Relaxed structures: P63/mmc Mg(10-11) on P63/mmc Ti(10-10)

3 cells of Mg(10-11) on 4 of Ti(10-10), with [01-1-1] along [2-42-3]; the film is strained by −0.7% and −1.6% in the plane and +0.9% along its normal. The learned potential PET-MAD placed the film on the substrate, for up to three pairs of terminations. DFT then relaxed up to 6 Å on each side of the interface, with the rest of the substrate held and the rest of the film rigid, and the same atoms of each slab alone.

The interface (Mg30Ti40), relaxed in r2SCAN+rVV10:
70
Lattice="5.86 4.6375 0 -5.86 4.6375 0 0 0 36" pbc="T T F"
Ti -2.942 3.482 6.579
Ti -0.012 3.482 6.579
Ti 2.918 3.482 6.579
Ti -0.012 8.119 6.579
Ti 1.455 1.16 7.38
Ti -1.475 5.798 7.38
Ti 1.455 5.798 7.38
Ti 4.385 5.798 7.38
Ti -1.471 3.482 8.967
Ti 1.459 3.482 8.967
Ti 4.389 3.482 8.967
Ti 1.459 8.119 8.967
Ti -0.004 1.164 9.784
Ti -2.934 5.801 9.784
Ti -0.004 5.801 9.784
Ti 2.926 5.801 9.784
Ti -2.93 3.478 11.473
Ti 0 3.478 11.473
Ti 2.93 3.478 11.473
Ti 0 8.116 11.473
Ti -1.465 1.159 12.319
Ti 1.465 1.159 12.319
Ti -1.465 5.797 12.319
Ti 1.465 5.797 12.319
Ti -4.385 3.477 14.005
Ti -1.485 3.478 13.988
Ti 1.458 3.478 14.01
Ti -1.454 8.115 13.993
Ti 0.003 1.208 14.832
Ti 0.002 5.747 14.831
Ti 2.925 5.729 14.85
Ti -2.936 5.863 14.85
Ti -0.102 8.113 16.329
Ti -2.815 3.475 16.362
Ti 0.083 3.478 16.673
Ti 2.789 3.476 16.797
Ti -1.497 5.811 17.228
Ti 4.365 5.771 17.228
Ti -4.357 5.543 17.301
Ti 1.504 6.041 17.301
Mg -0.123 8.11 19.196
Mg -2.775 3.472 19.278
Mg -0.006 1.984 19.58
Mg -0.006 4.957 19.578
Mg 3.031 4.997 19.757
Mg -2.829 6.583 19.759
Mg -4.567 4.985 21.821
Mg 1.293 6.594 21.82
Mg 1.305 3.471 21.962
Mg -1.486 1.948 22.233
Mg -1.485 4.994 22.232
Mg -1.439 8.108 22.175
Mg -3.271 3.47 24.35
Mg 2.589 5.016 24.35
Mg -3.271 6.562 24.35
Mg -0.141 0.381 24.74
Mg -0.141 3.472 24.74
Mg -0.141 6.564 24.74
Mg -1.967 1.927 26.785
Mg 3.893 3.472 26.785
Mg -1.967 5.018 26.785
Mg 1.154 1.93 27.185
Mg 1.154 5.022 27.185
Mg 1.154 8.113 27.185
Mg -0.669 3.474 29.266
Mg 5.191 5.02 29.266
Mg -0.669 6.566 29.266
Mg 2.482 3.478 29.593
Mg -3.378 5.024 29.593
Mg 2.482 6.57 29.593

The strained slab of P63/mmc Mg(10-11) alone (Mg30), relaxed in r2SCAN+rVV10:
30
Lattice="5.86 4.6375 0 -5.86 4.6375 0 0 0 24" pbc="T T F"
Mg -0.044 1.919 6.826
Mg -0.044 5.01 6.826
Mg -0.044 8.102 6.826
Mg -2.744 3.465 7.141
Mg 3.116 5.011 7.141
Mg -2.744 6.556 7.141
Mg 1.28 3.464 9.261
Mg -4.58 5.01 9.261
Mg 1.28 6.556 9.261
Mg -1.456 1.919 9.687
Mg -1.456 5.01 9.687
Mg -1.456 8.102 9.687
Mg -3.289 3.463 11.805
Mg 2.571 5.009 11.805
Mg -3.289 6.555 11.805
Mg -0.159 0.374 12.195
Mg -0.159 3.466 12.195
Mg -0.159 6.558 12.195
Mg -1.986 1.92 14.24
Mg 3.874 3.466 14.24
Mg -1.986 5.012 14.24
Mg 1.136 1.924 14.64
Mg 1.136 5.015 14.64
Mg 1.136 8.107 14.64
Mg -0.687 3.468 16.721
Mg 5.173 5.014 16.721
Mg -0.687 6.56 16.721
Mg 2.463 3.471 17.048
Mg -3.397 5.017 17.048
Mg 2.463 6.563 17.048
